Relaxed crystal structures

RaZn2P2 (Pnma), relaxed in r2SCAN:
{"group": "Pnma", "cell": {"a": 9.871, "b": 4.174, "c": 10.69}, "sites": [["Ra", "4c", 0.2465, 0.25, 0.3294], ["Zn", "4c", 0.0452, 0.25, 0.6185], ["Zn", "4c", 0.1016, 0.25, 0.052], ["P", "4c", 0.479, 0.25, 0.6549], ["P", "4c", 0.3551, 0.25, 0.0437]]}

CaZn2P2 (P-3m1), relaxed in r2SCANh:
{"group": "P-3m1", "cell": {"a": 4.017, "c": 6.811}, "sites": [["Ca", "1a", 0, 0, 0], ["Zn", "2d", "1/3", "2/3", 0.3669], ["P", "2d", "1/3", "2/3", 0.7368]]}
